Relaxed structures from a DFT study of the reaction Zr* + 2 BCl3(g) → [2 B in Zr's place, with 2 Cl adsorbed]* + ZrCl4(g) at a top Zr atom (originally bonded to 6 O) on bare monoclinic ZrO2(-111)

They can include metastable forms and reference structures, such as a clean host or a free molecule. Learned potentials proposed many of the starting structures, and made any amorphous part.

A slab (B2Cl2O72Zr35), relaxed in r2SCAN+rVV10 with the first 36 atoms held:
111
Lattice="11.9703 0 0 -4.9808 11.1149 0 0 0 27.5" pbc="T T F"
O 8.003 3.232 6
O 2.352 6.937 6
O -3.298 10.642 6
O 10.682 0.442 6.446
O 5.031 4.147 6.446
O -0.619 7.852 6.446
O 4.436 0.532 6.537
O -1.214 4.237 6.537
O 5.106 7.942 6.537
O 8.232 0.659 6.926
Zr 9.528 2.347 6.899
O 2.582 4.364 6.926
Zr 3.877 6.052 6.899
O -3.069 8.069 6.926
Zr -1.773 9.757 6.899
O 1.8 2.027 7.142
O 8.12 5.732 7.142
O 2.47 9.437 7.142
Zr 3.832 2.599 7.155
Zr -1.819 6.304 7.155
Zr 4.501 10.009 7.155
Zr 6.307 0.128 7.431
Zr 0.589 0.353 7.428
Zr 0.657 3.833 7.431
Zr 6.909 4.058 7.428
Zr 6.976 7.538 7.431
Zr 1.258 7.763 7.428
O 5.876 2.143 7.948
O 0.226 5.848 7.948
O 6.546 9.553 7.948
O -0.562 2.257 8.149
O 5.758 5.962 8.149
O 0.108 9.667 8.149
O 8.593 3.098 8.498
O 2.943 6.803 8.498
O -2.708 10.508 8.498
O 3.773 2.997 9.128
O -1.874 6.667 9.138
O 4.435 10.341 9.137
O 6.693 0.218 9.509
O 1.044 3.92 9.514
O 7.373 7.615 9.519
O 0.264 0.31 9.714
O 6.563 4.014 9.75
O 0.917 7.73 9.731
Zr 5.551 2.078 10.046
Zr 6.205 9.47 10.032
O 4.241 0.476 10.121
Zr -0.1 5.785 10.056
O -1.37 4.158 10.239
O 4.932 7.873 10.204
Zr -0.32 2.283 10.281
Zr 6.065 5.996 10.348
Zr 0.405 9.708 10.3
O 9.713 1.699 10.474
Zr 8.618 3.586 10.53
Zr 2.965 7.331 10.524
Zr -2.664 11.009 10.457
O 4.114 5.428 10.644
Zr 2.784 3.892 10.74
O -1.549 9.141 10.666
Zr 8.427 0.146 10.77
Zr -2.862 7.512 10.766
O 1.751 1.918 11.079
O 8.159 5.575 11.116
O 2.473 9.315 11.078
O 7.311 1.985 11.288
O 1.659 5.713 11.302
O -3.996 9.419 11.293
O 4.425 2.848 11.632
O -1.107 6.629 11.644
O 5.277 10.395 11.634
O 6.167 6.617 12.332
O 0.47 10.4 12.268
O -0.442 2.39 12.383
O 2.603 0.018 12.588
O 3.365 7.36 12.647
O 9.246 3.463 12.651
O 8.103 0.087 12.878
O 2.32 3.807 12.902
O -3.142 7.517 12.887
O 6.578 3.935 13.049
O 0.899 7.717 13.115
Zr 1.551 1.768 13.161
B 10.431 2.754 13.319
Zr 2.184 9.307 13.392
Zr -3.581 9.524 13.358
Zr 7.729 2.125 13.467
Zr 7.783 5.545 13.467
Zr 2.152 5.872 13.46
Zr -1.035 7.329 13.543
Zr 4.577 3.342 13.552
Zr 5.298 10.705 13.589
O 0.386 0.237 13.898
O 5.798 1.644 13.95
O 9.801 1.578 13.922
Zr 5.146 7.295 13.943
O 6.531 8.959 13.869
Zr -0.443 11.065 13.883
O 4.13 5.282 14.001
O -1.679 9.213 14.224
O 3.284 1.791 14.301
O -0.884 3.54 14.348
O -2.103 5.655 14.315
O 0.181 5.665 14.344
O 4.104 9.247 14.276
B -0.956 4.869 14.387
O 6.693 6.359 14.83
O 1.013 10.088 14.781
Cl 7.946 3.463 15.583
Cl 2.658 7.132 15.634

A slab (B2Cl2O72Zr35), relaxed in r2SCAN+rVV10 with the first 36 atoms held:
111
Lattice="11.9703 0 0 -4.9808 11.1149 0 0 0 27.5" pbc="T T F"
O 8.003 3.232 6
O 2.352 6.937 6
O -3.298 10.642 6
O 10.682 0.442 6.446
O 5.031 4.147 6.446
O -0.619 7.852 6.446
O 4.436 0.532 6.537
O -1.214 4.237 6.537
O 5.106 7.942 6.537
O 8.232 0.659 6.926
Zr 9.528 2.347 6.899
O 2.582 4.364 6.926
Zr 3.877 6.052 6.899
O -3.069 8.069 6.926
Zr -1.773 9.757 6.899
O 1.8 2.027 7.142
O 8.12 5.732 7.142
O 2.47 9.437 7.142
Zr 3.832 2.599 7.155
Zr -1.819 6.304 7.155
Zr 4.501 10.009 7.155
Zr 6.307 0.128 7.431
Zr 0.589 0.353 7.428
Zr 0.657 3.833 7.431
Zr 6.909 4.058 7.428
Zr 6.976 7.538 7.431
Zr 1.258 7.763 7.428
O 5.876 2.143 7.948
O 0.226 5.848 7.948
O 6.546 9.553 7.948
O -0.562 2.257 8.149
O 5.758 5.962 8.149
O 0.108 9.667 8.149
O 8.593 3.098 8.498
O 2.943 6.803 8.498
O -2.708 10.508 8.498
O 3.764 2.99 9.127
O -1.869 6.66 9.131
O 4.446 10.382 9.14
O 6.698 0.204 9.508
O 1.038 3.913 9.515
O 7.366 7.639 9.504
O 0.255 0.322 9.715
O 0.923 7.726 9.741
O 6.548 4.015 9.758
Zr 6.201 9.479 10.026
O 4.248 0.472 10.137
Zr 5.553 2.074 10.052
Zr -0.095 5.778 10.058
O 4.923 7.883 10.184
Zr -0.321 2.294 10.288
O -1.369 4.154 10.278
Zr 6.05 6.01 10.309
Zr 0.419 9.707 10.303
Zr -2.659 11.009 10.449
Zr 2.963 7.325 10.531
O 9.741 1.722 10.593
Zr 8.595 3.598 10.566
O 4.105 5.432 10.63
O -1.544 9.142 10.635
Zr 2.793 3.886 10.744
Zr -2.856 7.535 10.732
Zr 8.422 0.15 10.798
O 8.121 5.62 11.044
O 1.748 1.907 11.079
O 2.495 9.316 11.084
O 7.291 1.969 11.27
O 1.654 5.691 11.308
O -3.99 9.431 11.285
O 4.43 2.863 11.636
O -1.117 6.626 11.629
O 5.275 10.369 11.641
O 6.148 6.59 12.309
O 0.48 10.332 12.278
O -0.318 2.513 12.516
O 3.358 7.338 12.648
O -2.328 11.104 12.58
O 8.883 3.669 12.658
O -3.137 7.508 12.846
O 8.131 0.083 12.914
O 2.358 3.78 12.918
O 0.891 7.69 13.128
Zr 1.644 1.722 13.169
O 6.477 3.94 13.262
Zr 7.795 5.53 13.326
Zr 2.193 9.276 13.404
Zr -3.566 9.504 13.352
Zr 7.727 2.16 13.506
Zr 2.151 5.859 13.468
Zr -1.043 7.297 13.532
B 10.755 2.581 13.577
Zr 4.549 3.324 13.585
Zr 5.301 10.631 13.593
O 5.763 1.591 13.829
O 0.403 0.227 13.867
O 9.896 1.554 13.855
O 6.548 8.934 13.866
Zr -0.414 11.034 13.895
Zr 5.171 7.223 13.962
O 4.103 5.287 14.051
O -1.687 9.168 14.227
O -2.13 5.638 14.347
O 0.155 5.579 14.27
O 4.113 9.186 14.292
O 3.286 1.746 14.366
B -0.999 4.848 14.427
O -0.984 3.506 14.57
O 6.735 6.312 14.788
O 1.03 10.059 14.796
Cl 2.551 7.118 15.649
Cl 7.878 2.867 15.828

A slab (B2Cl2O72Zr35), relaxed in r2SCAN+rVV10 with the first 36 atoms held:
111
Lattice="11.9703 0 0 -4.9808 11.1149 0 0 0 27.5" pbc="T T F"
O 8.003 3.232 6
O 2.352 6.937 6
O -3.298 10.642 6
O 10.682 0.442 6.446
O 5.031 4.147 6.446
O -0.619 7.852 6.446
O 4.436 0.532 6.537
O -1.214 4.237 6.537
O 5.106 7.942 6.537
O 8.232 0.659 6.926
Zr 9.528 2.347 6.899
O 2.582 4.364 6.926
Zr 3.877 6.052 6.899
O -3.069 8.069 6.926
Zr -1.773 9.757 6.899
O 1.8 2.027 7.142
O 8.12 5.732 7.142
O 2.47 9.437 7.142
Zr 3.832 2.599 7.155
Zr -1.819 6.304 7.155
Zr 4.501 10.009 7.155
Zr 6.307 0.128 7.431
Zr 0.589 0.353 7.428
Zr 0.657 3.833 7.431
Zr 6.909 4.058 7.428
Zr 6.976 7.538 7.431
Zr 1.258 7.763 7.428
O 5.876 2.143 7.948
O 0.226 5.848 7.948
O 6.546 9.553 7.948
O -0.562 2.257 8.149
O 5.758 5.962 8.149
O 0.108 9.667 8.149
O 8.593 3.098 8.498
O 2.943 6.803 8.498
O -2.708 10.508 8.498
O 3.764 2.991 9.127
O -1.869 6.661 9.131
O 4.446 10.382 9.141
O 6.698 0.205 9.508
O 1.038 3.913 9.515
O 7.366 7.639 9.504
O 0.255 0.322 9.715
O 0.924 7.726 9.74
O 6.548 4.014 9.758
Zr 6.202 9.479 10.026
O 4.248 0.472 10.134
Zr 5.552 2.075 10.051
Zr -0.095 5.779 10.058
O 4.922 7.883 10.184
Zr -0.322 2.294 10.287
O -1.369 4.154 10.276
Zr 6.051 6.01 10.31
Zr 0.419 9.707 10.303
Zr -2.659 11.009 10.448
Zr 2.963 7.326 10.531
O 9.74 1.722 10.592
Zr 8.595 3.599 10.565
O 4.106 5.432 10.632
O -1.544 9.142 10.638
Zr 2.793 3.886 10.744
Zr -2.856 7.535 10.733
Zr 8.422 0.15 10.797
O 8.122 5.62 11.044
O 1.748 1.908 11.078
O 2.495 9.317 11.085
O 7.291 1.969 11.271
O 1.654 5.693 11.308
O -3.99 9.431 11.285
O 4.427 2.858 11.636
O -1.117 6.626 11.629
O 5.276 10.369 11.641
O 6.151 6.596 12.308
O 0.483 10.34 12.276
O -0.32 2.51 12.515
O 3.36 7.339 12.648
O -2.328 11.106 12.579
O 8.888 3.668 12.655
O -3.137 7.509 12.848
O 8.133 0.086 12.914
O 2.357 3.781 12.917
O 0.891 7.694 13.125
Zr 1.645 1.724 13.168
O 6.474 3.943 13.241
Zr 7.796 5.529 13.329
Zr 2.194 9.278 13.404
Zr -3.565 9.505 13.352
Zr 7.728 2.163 13.502
Zr 2.152 5.861 13.467
Zr -1.042 7.299 13.531
B 10.755 2.582 13.577
Zr 4.551 3.327 13.583
Zr 5.302 10.633 13.592
O 5.766 1.598 13.841
O 0.404 0.228 13.867
O 9.895 1.556 13.861
O 6.55 8.935 13.868
Zr -0.414 11.037 13.893
Zr 5.173 7.225 13.96
O 4.104 5.288 14.051
O -1.684 9.172 14.225
O -2.128 5.638 14.345
O 0.158 5.583 14.271
O 4.114 9.189 14.291
O 3.287 1.747 14.364
B -0.995 4.85 14.426
O -0.977 3.508 14.568
O 6.734 6.31 14.787
O 1.031 10.062 14.795
Cl 2.55 7.123 15.646
Cl 7.891 2.931 15.808

A slab (B2Cl2O72Zr35), relaxed in r2SCAN+rVV10 with the first 36 atoms held:
111
Lattice="11.9703 0 0 -4.9808 11.1149 0 0 0 27.5" pbc="T T F"
O 8.003 3.232 6
O 2.352 6.937 6
O -3.298 10.642 6
O 10.682 0.442 6.446
O 5.031 4.147 6.446
O -0.619 7.852 6.446
O 4.436 0.532 6.537
O -1.214 4.237 6.537
O 5.106 7.942 6.537
O 8.232 0.659 6.926
Zr 9.528 2.347 6.899
O 2.582 4.364 6.926
Zr 3.877 6.052 6.899
O -3.069 8.069 6.926
Zr -1.773 9.757 6.899
O 1.8 2.027 7.142
O 8.12 5.732 7.142
O 2.47 9.437 7.142
Zr 3.832 2.599 7.155
Zr -1.819 6.304 7.155
Zr 4.501 10.009 7.155
Zr 6.307 0.128 7.431
Zr 0.589 0.353 7.428
Zr 0.657 3.833 7.431
Zr 6.909 4.058 7.428
Zr 6.976 7.538 7.431
Zr 1.258 7.763 7.428
O 5.876 2.143 7.948
O 0.226 5.848 7.948
O 6.546 9.553 7.948
O -0.562 2.257 8.149
O 5.758 5.962 8.149
O 0.108 9.667 8.149
O 8.593 3.098 8.498
O 2.943 6.803 8.498
O -2.708 10.508 8.498
O 3.765 2.971 9.146
O -1.881 6.666 9.137
O 4.433 10.333 9.119
O 6.684 0.232 9.505
O 1.047 3.907 9.526
O 7.373 7.586 9.51
O 0.26 0.32 9.714
O 6.572 4.013 9.75
O 0.913 7.719 9.73
Zr 5.518 2.071 10.038
Zr 6.241 9.456 10.043
Zr -0.101 5.794 10.053
O 4.234 0.476 10.177
O -1.369 4.157 10.235
O 4.94 7.869 10.225
Zr -0.319 2.275 10.294
Zr 6.058 5.994 10.324
Zr 0.411 9.707 10.3
O 9.694 1.715 10.472
Zr 8.639 3.606 10.507
Zr 2.967 7.314 10.52
Zr -2.693 10.964 10.498
O 4.099 5.416 10.6
O -1.525 9.133 10.647
Zr 8.443 0.117 10.712
Zr 2.782 3.885 10.772
Zr -2.865 7.557 10.78
O 2.479 9.297 11.044
O 1.751 1.895 11.117
O 8.151 5.576 11.135
O -3.983 9.401 11.239
O 7.296 2.006 11.305
O 1.662 5.698 11.309
O -1.121 6.621 11.633
O 5.265 10.428 11.573
O 4.507 2.915 11.676
O 6.12 6.485 12.335
O 0.513 10.407 12.266
O -0.488 2.386 12.403
O 3.378 7.338 12.648
O 9.216 3.468 12.669
O -2.422 11.08 12.661
O 8.121 0.035 12.814
O 2.303 3.782 12.913
O -3.135 7.553 12.908
O 0.923 7.673 13.116
Zr 1.533 1.737 13.182
Zr 7.713 2.041 13.329
B 10.388 2.745 13.343
Zr 7.785 5.641 13.403
Zr 2.194 9.273 13.382
O 6.691 3.891 13.477
Zr 2.151 5.847 13.47
Zr -1.021 7.289 13.537
Zr 5.277 10.683 13.537
Zr 4.583 3.308 13.622
O 6.44 8.912 13.572
Zr -3.586 9.521 13.649
O 0.293 0.249 13.836
Zr 5.134 7.302 13.949
Zr -0.421 11.013 13.893
O 5.85 1.613 14.038
O 9.703 1.587 13.967
O 4.125 5.244 14.018
O -1.481 9.166 14.108
O 3.308 1.771 14.297
O -2.133 5.62 14.348
O 0.17 5.607 14.336
O 4.098 9.249 14.304
O -0.944 3.505 14.4
B -0.982 4.84 14.408
O 6.721 6.412 14.817
O 1.077 10.075 14.779
Cl 2.676 7.099 15.639
Cl -3.699 9.444 16.076

A slab (B2Cl2O72Zr35), relaxed in r2SCAN+rVV10 with the first 36 atoms held:
111
Lattice="11.9703 0 0 -4.9808 11.1149 0 0 0 27.5" pbc="T T F"
O 8.003 3.232 6
O 2.352 6.937 6
O -3.298 10.642 6
O 10.682 0.442 6.446
O 5.031 4.147 6.446
O -0.619 7.852 6.446
O 4.436 0.532 6.537
O -1.214 4.237 6.537
O 5.106 7.942 6.537
O 8.232 0.659 6.926
Zr 9.528 2.347 6.899
O 2.582 4.364 6.926
Zr 3.877 6.052 6.899
O -3.069 8.069 6.926
Zr -1.773 9.757 6.899
O 1.8 2.027 7.142
O 8.12 5.732 7.142
O 2.47 9.437 7.142
Zr 3.832 2.599 7.155
Zr -1.819 6.304 7.155
Zr 4.501 10.009 7.155
Zr 6.307 0.128 7.431
Zr 0.589 0.353 7.428
Zr 0.657 3.833 7.431
Zr 6.909 4.058 7.428
Zr 6.976 7.538 7.431
Zr 1.258 7.763 7.428
O 5.876 2.143 7.948
O 0.226 5.848 7.948
O 6.546 9.553 7.948
O -0.562 2.257 8.149
O 5.758 5.962 8.149
O 0.108 9.667 8.149
O 8.593 3.098 8.498
O 2.943 6.803 8.498
O -2.708 10.508 8.498
O 3.766 2.974 9.139
O -1.883 6.664 9.131
O 4.442 10.339 9.124
O 6.687 0.229 9.511
O 1.047 3.91 9.52
O 7.379 7.606 9.515
O 0.26 0.316 9.727
O 6.571 4.015 9.745
O 0.908 7.725 9.734
Zr 5.524 2.076 10.035
Zr -0.089 5.79 10.038
Zr 6.241 9.458 10.04
O 4.236 0.477 10.167
O -1.374 4.154 10.214
O 4.939 7.87 10.198
Zr -0.318 2.284 10.303
Zr 6.055 6 10.324
Zr 0.403 9.719 10.331
O 9.705 1.701 10.504
Zr 8.641 3.604 10.508
Zr 2.964 7.324 10.524
Zr -2.685 10.981 10.49
O 4.111 5.426 10.611
O -1.544 9.133 10.635
Zr 8.438 0.106 10.72
Zr 2.786 3.895 10.761
Zr -2.866 7.549 10.773
O 1.754 1.911 11.109
O 8.139 5.571 11.124
O 2.465 9.302 11.053
O 7.301 2.002 11.299
O 1.666 5.704 11.291
O -3.988 9.415 11.3
O -1.133 6.593 11.607
O 5.246 10.353 11.596
O 4.514 2.927 11.651
O 6.144 6.563 12.337
O 0.472 10.389 12.311
O -0.467 2.472 12.404
O 2.614 0.007 12.629
O 3.39 7.33 12.642
O 9.215 3.484 12.681
O 8.105 0.03 12.82
O 2.318 3.808 12.888
O -3.151 7.526 12.893
O 0.936 7.647 13.108
Zr 1.556 1.761 13.176
Zr 7.709 2.034 13.323
B 10.395 2.761 13.344
O 6.696 3.894 13.426
Zr 7.803 5.639 13.4
Zr 2.154 9.282 13.401
Zr 2.166 5.848 13.467
Zr -1.009 7.232 13.498
Zr -3.534 9.558 13.544
Zr 5.274 10.674 13.542
O 0.268 0.251 13.629
Zr 4.612 3.329 13.596
O 9.719 1.572 13.93
O 6.521 8.945 13.859
O 5.859 1.608 14.044
O 4.144 5.262 14.026
Zr 5.141 7.292 13.964
O -1.472 9.088 13.977
Zr -0.482 11.016 13.984
O 3.342 1.844 14.25
O 0.181 5.567 14.329
O 4.088 9.221 14.275
B -0.98 4.82 14.437
O -2.128 5.612 14.374
O -0.976 3.486 14.451
O 6.729 6.367 14.826
O 1.045 10.062 14.816
Cl 2.662 7.093 15.648
Cl -2.854 10.625 15.807
